Relaxed structures: Cmc21 BaMgF4(010) on Pm-3m Ca3BiN(110)

3 cells of BaMgF4(010) on 2 of Ca3BiN(110), with [10-1] along [1-10]; the film is strained by −2.3% and −3.1% in the plane and +2.2% along its normal. The learned potential PET-MAD placed the film on the substrate, for up to three pairs of terminations. DFT then relaxed up to 6 Å on each side of the interface, with the rest of the substrate held and the rest of the film rigid, and the same atoms of each slab alone.

The interface (18 Ba, 14 Bi, 42 Ca, 72 F, 18 Mg and 14 N atoms), relaxed in r2SCAN+rVV10:
178
Lattice="0 6.897 0 -9.7538 0 0 0 0 60.48" pbc="T T F"
Ca -7.319 5.337 7.576
Ca -2.442 5.337 7.576
Ca -4.876 3.282 8.895
Ca 0.001 3.282 8.895
N -7.319 3.603 8.934
N -2.442 3.603 8.934
Bi -4.879 6.813 8.928
Bi -0.002 6.813 8.928
Ca -7.314 1.623 10.458
Ca -2.437 1.623 10.458
Ca -7.314 5.089 10.766
Ca -2.437 5.089 10.766
Ca -4.876 0.014 12.349
Ca 0.001 0.014 12.349
N -7.317 0.005 12.366
N -2.44 0.005 12.366
Bi -4.88 3.398 12.364
Bi -0.003 3.398 12.364
Ca -7.315 1.724 14.057
Ca -2.438 1.724 14.057
Ca -7.315 5.173 14.057
Ca -2.438 5.173 14.057
Bi -4.877 0 15.781
Bi 0 0 15.781
N -7.315 3.449 15.781
Ca -4.877 3.449 15.781
N -2.438 3.449 15.781
Ca 0 3.449 15.781
Ca -7.315 1.724 17.505
Ca -2.438 1.724 17.505
Ca -7.315 5.173 17.505
Ca -2.438 5.173 17.505
N -7.315 0 19.23
Ca -4.877 0 19.23
N -2.438 0 19.23
Ca 0 0 19.23
Bi -4.877 3.449 19.23
Bi 0 3.449 19.23
Ca -7.315 1.724 20.954
Ca -2.438 1.724 20.954
Ca -7.315 5.173 20.954
Ca -2.438 5.173 20.954
Bi -4.877 0 22.678
Bi 0 0 22.678
N -7.315 3.449 22.678
Ca -4.877 3.449 22.678
N -2.438 3.449 22.678
Ca 0 3.449 22.678
Ca -7.315 1.724 24.402
Ca -2.438 1.724 24.402
Ca -7.315 5.173 24.402
Ca -2.438 5.173 24.402
Ca -4.888 0.026 26.082
N -2.462 0.006 26.12
Ca 0 0.001 26.15
Bi -9.749 3.422 26.108
Bi -4.897 3.398 26.129
N -7.298 6.881 26.139
Ca -2.563 5.095 27.698
Ca -7.237 5.101 27.767
Ca -2.5 1.642 27.975
Ca -7.269 1.657 27.97
Ca -0.108 3.417 29.374
N -2.447 3.635 29.516
Bi -9.73 6.895 29.459
Bi -4.929 6.821 29.598
N -7.37 3.484 29.731
Ca -4.743 3.208 30.007
Ca -2.427 5.469 30.875
Ca -7.437 5.406 30.958
Ba -7.73 2.039 31.902
F -5.158 2.345 32.475
F -8.529 4.491 32.734
F -3.518 4.486 32.841
F -1.906 6.581 32.808
F -6.987 6.647 32.923
F -0.271 2.099 33.065
Ba -4.483 6.842 33.609
Ba -1.145 4.262 34.017
Mg -4.509 3.259 34.069
Mg -1.155 0.848 34.187
F -2.845 2.064 34.169
F -5.986 4.528 34.153
Mg -7.737 5.463 34.277
F -9.415 6.504 34.53
F -5.361 1.913 35.253
F -2.24 6.533 35.331
F -8.578 4.118 35.373
F -3.718 4.168 35.681
F -0.661 1.9 35.807
F -7.001 6.396 35.817
F -1.206 4.374 36.732
F -4.492 6.651 36.733
Mg -6.109 0.934 36.796
Mg -2.874 5.522 36.846
F -7.734 2.004 36.858
Mg -9.301 3.153 36.853
Ba -9.257 6.762 37.639
Ba -2.769 2.163 37.668
Ba -6.027 4.476 37.669
F -5.263 2.086 38.06
F -8.514 4.385 38.06
F -2.012 6.684 38.06
F -0.264 2.26 38.409
F -3.516 4.559 38.409
F -6.767 6.858 38.409
F -3.513 1.11 39.987
F -6.764 3.409 39.987
F -0.262 5.708 39.987
F -8.514 0.937 40.336
F -2.012 3.236 40.336
F -5.263 5.535 40.336
Ba -6.009 1.03 40.715
Ba -9.261 3.329 40.715
Ba -2.758 5.628 40.715
Mg -2.853 2.044 41.57
Mg -6.104 4.343 41.57
Mg -9.355 6.642 41.57
F -1.232 0.888 41.675
F -4.483 3.187 41.675
F -7.735 5.486 41.675
F -3.849 0.637 42.511
F -7.101 2.936 42.511
F -0.598 5.235 42.511
F -8.725 0.637 43.164
F -2.222 2.936 43.164
F -5.473 5.235 43.164
F -6.11 0.888 44.001
F -9.361 3.188 44.001
F -2.859 5.486 44.001
Mg -7.731 2.045 44.107
Mg -1.228 4.344 44.107
Mg -4.48 6.643 44.107
Ba -1.133 1.03 44.96
Ba -4.384 3.329 44.96
Ba -7.636 5.628 44.96
F -3.637 0.936 45.341
F -6.888 3.235 45.341
F -0.386 5.534 45.341
F -8.393 1.11 45.689
F -1.89 3.409 45.689
F -5.141 5.708 45.689
F -5.139 2.26 47.268
F -8.39 4.559 47.268
F -1.887 6.858 47.268
F -0.386 2.086 47.617
F -3.637 4.385 47.617
F -6.889 6.684 47.617
Ba -7.635 2.18 47.996
Ba -1.132 4.479 47.996
Ba -4.384 6.778 47.996
Mg -1.223 0.898 48.845
Mg -4.474 3.197 48.845
Mg -7.726 5.496 48.845
F -2.852 2.044 48.965
F -6.103 4.343 48.965
F -9.354 6.642 48.965
F -5.446 1.825 49.858
F -8.697 4.124 49.858
F -2.194 6.423 49.858
F -0.547 1.853 50.38
F -3.799 4.152 50.38
F -7.05 6.451 50.38
F -7.716 2.062 51.333
F -1.213 4.361 51.333
F -4.464 6.66 51.333
Mg -6.091 0.911 51.493
Mg -9.343 3.21 51.493
Mg -2.84 5.509 51.493
Ba -2.769 2.168 52.069
Ba -6.02 4.467 52.069
Ba -9.271 6.766 52.069
F -5.222 2.143 52.649
F -8.473 4.442 52.649
F -1.971 6.741 52.649
F -0.332 2.163 52.941
F -3.583 4.462 52.941
F -6.834 6.761 52.941

The strained slab of Cmc21 BaMgF4(010) alone (18 Ba, 72 F and 18 Mg atoms), relaxed in r2SCAN+rVV10:
108
Lattice="0 6.897 0 -9.7538 0 0 0 0 33.6" pbc="T T F"
F -5.251 2.14 6.705
F -8.502 4.439 6.705
F -1.999 6.738 6.705
F -0.383 2.127 6.977
F -3.634 4.426 6.977
F -6.886 6.726 6.977
Ba -7.684 2.148 7.574
Ba -1.182 4.447 7.574
Ba -4.433 6.746 7.574
Mg -1.252 0.897 8.133
Mg -4.504 3.196 8.133
Mg -7.755 5.495 8.133
F -2.871 2.057 8.309
F -6.122 4.356 8.309
F -9.373 6.655 8.309
F -5.45 1.858 9.272
F -8.701 4.157 9.272
F -2.198 6.456 9.272
F -0.594 1.828 9.764
F -3.845 4.127 9.764
F -7.096 6.426 9.764
F -7.763 2.035 10.67
F -1.261 4.334 10.67
F -4.512 6.633 10.67
Mg -6.134 0.891 10.796
Mg -9.385 3.19 10.796
Mg -2.883 5.489 10.796
Ba -2.797 2.162 11.605
Ba -6.049 4.461 11.605
Ba -9.3 6.76 11.605
F -5.295 2.077 12.019
F -8.546 4.377 12.019
F -2.043 6.675 12.019
F -0.296 2.252 12.367
F -3.547 4.551 12.367
F -6.799 6.85 12.367
F -3.545 1.102 13.946
F -6.796 3.401 13.946
F -0.294 5.7 13.946
F -8.546 0.929 14.295
F -2.043 3.228 14.295
F -5.295 5.527 14.295
Ba -6.041 1.022 14.674
Ba -9.292 3.321 14.674
Ba -2.79 5.62 14.674
Mg -2.885 2.036 15.528
Mg -6.136 4.335 15.528
Mg -9.387 6.634 15.528
F -1.264 0.879 15.634
F -4.515 3.178 15.634
F -7.766 5.477 15.634
F -3.881 0.629 16.47
F -7.132 2.928 16.47
F -0.63 5.227 16.47
F -8.756 0.629 17.123
F -2.254 2.928 17.123
F -5.505 5.227 17.123
F -6.142 0.88 17.96
F -9.393 3.179 17.96
F -2.891 5.478 17.96
Mg -7.763 2.037 18.066
Mg -1.26 4.335 18.066
Mg -4.511 6.634 18.066
Ba -1.165 1.022 18.919
Ba -4.416 3.321 18.919
Ba -7.667 5.62 18.919
F -3.669 0.928 19.3
F -6.92 3.227 19.3
F -0.418 5.526 19.3
F -8.424 1.102 19.648
F -1.922 3.401 19.648
F -5.173 5.7 19.648
F -5.17 2.252 21.226
F -8.422 4.551 21.226
F -1.919 6.85 21.226
F -0.418 2.078 21.576
F -3.669 4.377 21.576
F -6.92 6.676 21.576
Ba -7.667 2.172 21.954
Ba -1.164 4.471 21.954
Ba -4.415 6.77 21.954
Mg -1.255 0.89 22.804
Mg -4.506 3.189 22.804
Mg -7.758 5.488 22.804
F -2.884 2.036 22.923
F -6.135 4.335 22.923
F -9.386 6.634 22.923
F -5.477 1.817 23.817
F -8.729 4.116 23.817
F -2.226 6.415 23.817
F -0.579 1.844 24.339
F -3.83 4.143 24.339
F -7.082 6.442 24.339
F -7.747 2.054 25.292
F -1.245 4.353 25.292
F -4.496 6.652 25.292
Mg -6.123 0.903 25.452
Mg -9.374 3.202 25.452
Mg -2.872 5.501 25.452
Ba -2.801 2.159 26.028
Ba -6.052 4.458 26.028
Ba -9.303 6.757 26.028
F -5.253 2.135 26.608
F -8.505 4.434 26.608
F -2.002 6.733 26.608
F -0.363 2.155 26.9
F -3.615 4.454 26.9
F -6.866 6.753 26.9
